Relaxed structures from a DFT study of the gas-phase oxidative addition Ir(MeCp) + CH3CH2I → Ir(C2H5)(MeCp)I

They can include metastable forms and fragments. Learned potentials proposed many of the starting structures.

A free molecule (6 C, 7 H and 1 Ir atoms, triplet), relaxed in ωB97X-D3(BJ):
14
pbc="F F F"
Ir 0.738 -0.558 -1.59
C 0.417 1.945 0.398
H 0.022 2.603 -0.39
H -0.043 2.24 1.356
H 1.502 2.11 0.472
C 0.115 0.507 0.093
C -1.092 -0.001 -0.543
H -1.894 0.609 -0.957
C -1.075 -1.426 -0.447
H -1.829 -2.1 -0.853
C 0.11 -1.821 0.244
H 0.412 -2.847 0.452
C 0.849 -0.648 0.589
H 1.766 -0.612 1.176

A free molecule (6 C, 7 H and 1 Ir atoms, singlet), relaxed in ωB97X-D3(BJ):
14
pbc="F F F"
Ir 1.022 1.045 -1.273
C 0.777 0.547 1.783
H 0.211 -0.035 2.532
H 1.844 0.299 1.888
H 0.65 1.616 2.006
C 0.295 0.233 0.401
C 0.689 -0.86 -0.487
H 1.512 -1.545 -0.267
C -0.491 -1.247 -1.309
H -0.543 -2.125 -1.956
C -1.401 -0.246 -1.22
H -2.333 -0.155 -1.78
C -0.828 0.808 -0.338
H -1.406 1.664 0.02

A free molecule (8 C, 12 H, 1 I and 1 Ir atoms, singlet), relaxed in ωB97X-D3(BJ):
22
pbc="F F F"
Ir 0.166 -0.63 -0.685
C -1.862 -1.004 -0.592
H -2.14 -1.294 -1.624
H -2.033 -1.92 0
C -2.757 0.131 -0.098
H -3.827 -0.133 -0.167
H -2.554 0.377 0.957
H -2.613 1.054 -0.685
C 1.553 -0.185 2.15
H 2.036 -1.172 2.134
H 0.585 -0.278 2.661
H 2.187 0.507 2.728
C 1.368 0.333 0.758
C 2.259 0.104 -0.357
H 3.127 -0.554 -0.349
C 1.687 0.721 -1.486
H 2.055 0.65 -2.509
C 0.485 1.437 -1.074
H -0.15 2.039 -1.723
C 0.326 1.246 0.327
H -0.459 1.66 0.957
I 0.56 -3.09 -1.323

The reactants' complex (8 C, 12 H, 1 I and 1 Ir atoms, triplet), relaxed in ωB97X-D3(BJ):
22
pbc="F F F"
Ir 0.065 0.269 -0.319
C 1.732 1.049 2.542
H 2.67 1.486 2.927
H 1.648 0.028 2.943
H 0.897 1.645 2.939
C 1.723 1.041 1.041
C 2.241 0.002 0.2
H 2.688 -0.929 0.546
C 2.074 0.405 -1.167
H 2.405 -0.151 -2.044
C 1.467 1.711 -1.171
H 1.256 2.318 -2.05
C 1.264 2.103 0.195
H 0.84 3.047 0.536
C -2.621 -2.248 -1.504
H -2.21 -3.158 -1.042
H -1.793 -1.71 -1.994
H -3.35 -2.547 -2.276
C -3.297 -1.363 -0.476
H -4.074 -1.884 0.1
H -3.722 -0.452 -0.917
I -1.902 -0.664 0.99
